Relaxed structures: 4H SiC(11-20) on Pbca HfO2(010)

1 cell of SiC(11-20) on 2 of HfO2(010), with [1-100] along [001]; the film is strained by +0.1% and −2.1% in the plane and +0.6% along its normal. The learned potential PET-MAD placed the film on the substrate, for up to three pairs of terminations. DFT then relaxed up to 6 Å on each side of the interface, with the rest of the substrate held and the rest of the film rigid, and the same atoms of each slab alone.

The interface (48 C, 32 Hf, 64 O and 48 Si atoms), relaxed in r2SCAN+rVV10:
192
Lattice="0 5.2138 0 -10.074 0 0 0 0 51.2" pbc="T T F"
O -8.017 3.417 6.883
O -2.98 3.417 6.883
O -5.501 4.408 6.886
O -0.464 4.408 6.886
Hf -6.383 2.945 7.891
Hf -1.346 2.945 7.891
Hf -8.902 4.876 7.89
Hf -3.865 4.876 7.89
O -7.588 1.197 8.698
O -2.551 1.197 8.698
O -5.07 1.41 8.699
O -0.033 1.41 8.699
O -10.036 3.901 9.312
O -7.517 3.921 9.311
O -4.999 3.901 9.312
O -2.48 3.921 9.311
Hf -6.284 0.232 10.147
Hf -1.247 0.232 10.147
Hf -8.803 2.375 10.147
Hf -3.766 2.375 10.147
O -9.44 0.657 11.09
O -4.403 0.657 11.09
O -6.922 1.951 11.091
O -1.885 1.951 11.091
O -9.419 3.249 11.905
O -4.382 3.249 11.905
O -6.901 4.573 11.905
O -1.864 4.573 11.905
Hf -6.267 2.79 12.846
Hf -1.23 2.79 12.846
Hf -8.786 5.031 12.846
Hf -3.749 5.031 12.846
O -5.049 1.242 13.76
O -0.012 1.242 13.76
O -7.568 1.365 13.76
O -2.531 1.365 13.76
O -7.543 3.849 14.229
O -2.506 3.849 14.229
O -10.062 3.972 14.229
O -5.025 3.972 14.229
Hf -6.325 0.183 15.143
Hf -1.288 0.183 15.143
Hf -8.844 2.424 15.143
Hf -3.807 2.424 15.143
O -8.218 0.645 16.077
O -3.181 0.645 16.077
O -5.699 1.962 16.077
O -0.662 1.962 16.077
O -8.218 3.252 16.896
O -3.181 3.252 16.896
O -5.699 4.569 16.896
O -0.662 4.569 16.896
Hf -6.325 2.79 17.83
Hf -1.288 2.79 17.83
Hf -8.844 5.031 17.83
Hf -3.807 5.031 17.83
O -7.543 1.242 18.744
O -2.506 1.242 18.744
O -10.062 1.365 18.744
O -5.025 1.365 18.744
O -5.049 3.849 19.213
O -0.012 3.849 19.213
O -7.568 3.972 19.213
O -2.531 3.972 19.213
Hf -6.267 0.183 20.127
Hf -1.23 0.183 20.127
Hf -8.786 2.424 20.127
Hf -3.749 2.424 20.127
O -9.425 0.668 21.077
O -4.389 0.655 21.072
O -1.916 1.925 21.112
O -6.9 1.969 21.078
O -9.407 3.264 21.882
O -4.399 3.274 21.853
O -6.904 4.586 21.885
O -1.815 4.568 21.855
Hf -1.142 2.666 22.796
Hf -6.249 2.822 22.838
Hf -8.769 5.043 22.835
Hf -3.708 5.035 22.796
O -0.01 1.179 23.736
O -4.996 1.345 23.789
O -7.558 1.4 23.754
O -2.467 3.653 23.965
O -2.563 1.156 24.05
O -10.02 3.92 24.221
O -7.518 3.887 24.249
O -5.002 4.08 24.178
Hf -6.3 0.26 25.112
Hf -1.317 5.102 25.143
Hf -8.83 2.428 25.192
Hf -3.768 2.524 25.194
O -0.723 2.066 25.931
O -8.268 0.581 25.998
O -5.798 2.263 25.968
O -3.107 4.3 26.08
C -3.162 1.573 27.234
C -8.211 3.23 27.232
C -5.664 4.893 27.209
Si -6.342 3.166 27.303
Si -8.859 4.957 27.342
C -0.633 5.024 27.292
Si -1.292 1.538 27.41
Si -3.815 5.06 27.373
C -8.193 0.618 28.833
Si -6.309 0.572 28.779
C -5.681 2.33 28.82
Si -8.82 2.376 28.796
Si -3.796 2.406 28.799
Si -1.277 4.157 28.811
C -0.631 2.418 28.866
C -3.167 4.159 28.859
C -3.168 1.544 30.364
Si -1.276 1.536 30.393
C -8.2 3.223 30.362
Si -6.311 3.21 30.369
Si -8.829 4.978 30.378
C -5.678 4.964 30.358
Si -3.795 5.001 30.394
C -0.64 5.001 30.373
C -8.2 0.62 31.918
Si -6.312 0.619 31.908
Si -8.826 2.372 31.914
C -5.677 2.37 31.918
Si -3.793 2.392 31.917
C -0.637 2.389 31.927
C -3.162 4.143 31.928
Si -1.273 4.139 31.918
C -3.164 1.532 33.464
Si -1.274 1.525 33.463
C -8.201 3.23 33.463
Si -6.311 3.238 33.463
Si -8.828 4.983 33.462
C -5.675 4.989 33.463
Si -3.792 4.995 33.464
C -0.638 4.988 33.464
C -8.201 0.623 35.009
Si -6.311 0.631 35.009
Si -8.828 2.376 35.008
C -5.675 2.382 35.009
Si -3.792 2.388 35.01
C -0.638 2.381 35.01
C -3.164 4.139 35.01
Si -1.274 4.132 35.009
C -3.164 1.532 36.556
Si -1.274 1.525 36.555
C -8.201 3.23 36.555
Si -6.311 3.238 36.555
Si -8.828 4.983 36.554
C -5.675 4.989 36.555
Si -3.792 4.995 36.556
C -0.638 4.988 36.556
C -8.201 0.623 38.101
Si -6.311 0.631 38.101
Si -8.828 2.376 38.101
C -5.675 2.382 38.101
Si -3.792 2.388 38.102
C -0.638 2.381 38.102
C -3.164 4.139 38.102
Si -1.274 4.132 38.101
C -3.162 1.538 39.646
C -8.199 3.226 39.645
Si -8.827 4.977 39.643
C -5.673 4.985 39.641
Si -3.79 5 39.643
C -0.636 4.994 39.642
Si -1.273 1.531 39.651
Si -6.31 3.233 39.65
C -8.202 0.606 41.189
Si -6.313 0.626 41.171
Si -8.829 2.36 41.175
C -5.677 2.382 41.202
Si -3.792 2.404 41.176
C -0.64 2.384 41.202
Si -1.277 4.139 41.172
C -3.167 4.159 41.19
C -3.147 1.538 42.748
C -8.185 3.224 42.748
C -5.656 4.965 42.743
C -0.619 5.015 42.743
Si -1.27 1.538 42.793
Si -6.307 3.227 42.791
Si -8.819 4.958 42.769
Si -3.782 5.018 42.77
Si -6.419 0.811 44.038
Si -1.381 3.953 44.037
Si -8.957 2.179 44.063
Si -3.92 2.582 44.064
C -8.148 0.621 44.234
C -3.111 4.141 44.233
C -5.647 2.368 44.308
C -0.609 2.396 44.309

The strained slab of 4H SiC(11-20) alone (48 C and 48 Si atoms), relaxed in r2SCAN+rVV10:
96
Lattice="0 5.2138 0 -10.074 0 0 0 0 30.24" pbc="T T F"
C -5.649 4.997 6.571
C -0.612 5.005 6.571
C -3.103 1.536 6.661
C -8.14 3.252 6.66
Si -8.945 4.821 6.81
Si -3.908 5.181 6.809
Si -1.371 1.367 6.852
Si -6.407 3.421 6.852
C -8.186 0.635 8.143
Si -6.303 0.631 8.093
Si -8.815 2.374 8.13
Si -3.778 2.414 8.131
C -3.149 4.153 8.143
Si -1.266 4.158 8.093
C -5.655 2.372 8.16
C -0.618 2.417 8.16
Si -1.276 1.541 9.723
C -3.166 1.561 9.714
C -8.203 3.228 9.713
Si -6.313 3.248 9.723
Si -8.834 4.981 9.718
C -5.682 5.004 9.698
Si -3.797 5.021 9.718
C -0.645 4.998 9.698
Si -6.309 0.639 11.248
Si -1.272 4.15 11.248
C -8.2 0.634 11.253
Si -8.828 2.386 11.256
C -5.674 2.39 11.259
Si -3.79 2.403 11.257
C -0.637 2.399 11.259
C -3.163 4.155 11.254
C -3.164 1.545 12.802
Si -1.275 1.538 12.801
C -8.201 3.243 12.8
Si -6.312 3.251 12.801
Si -8.829 4.996 12.8
C -5.676 5.002 12.801
Si -3.792 5.008 12.802
C -0.638 5.001 12.801
C -8.201 0.636 14.347
Si -6.312 0.644 14.347
Si -8.829 2.389 14.346
C -5.676 2.395 14.347
Si -3.792 2.401 14.348
C -0.638 2.394 14.347
Si -1.275 4.145 14.347
C -3.164 4.152 14.348
C -3.164 1.545 15.894
Si -1.275 1.538 15.893
C -8.201 3.243 15.893
Si -6.312 3.251 15.893
Si -8.829 4.996 15.892
C -5.676 5.002 15.893
Si -3.792 5.008 15.894
C -0.638 5.001 15.893
C -8.201 0.636 17.439
Si -6.312 0.644 17.439
Si -8.829 2.389 17.438
C -5.676 2.395 17.439
Si -3.792 2.401 17.44
C -0.638 2.394 17.439
Si -1.275 4.145 17.439
C -3.164 4.152 17.44
Si -1.274 1.544 18.988
C -3.162 1.551 18.984
C -8.199 3.239 18.983
Si -6.311 3.246 18.988
Si -8.828 4.99 18.981
C -5.673 4.998 18.979
Si -3.791 5.013 18.981
C -0.636 5.007 18.979
C -8.203 0.619 20.527
Si -6.314 0.639 20.509
Si -8.829 2.373 20.513
C -5.678 2.395 20.54
Si -3.792 2.417 20.514
C -0.641 2.397 20.54
C -3.167 4.172 20.528
Si -1.278 4.152 20.51
C -3.148 1.552 22.086
Si -1.27 1.551 22.131
C -8.185 3.237 22.085
Si -6.308 3.24 22.129
Si -8.82 4.971 22.107
C -5.657 4.978 22.081
Si -3.783 5.032 22.107
C -0.62 5.028 22.081
Si -6.42 0.825 23.376
Si -8.958 2.193 23.401
Si -3.92 2.595 23.402
Si -1.382 3.966 23.375
C -8.149 0.634 23.572
C -5.648 2.381 23.645
C -0.61 2.409 23.647
C -3.112 4.154 23.571
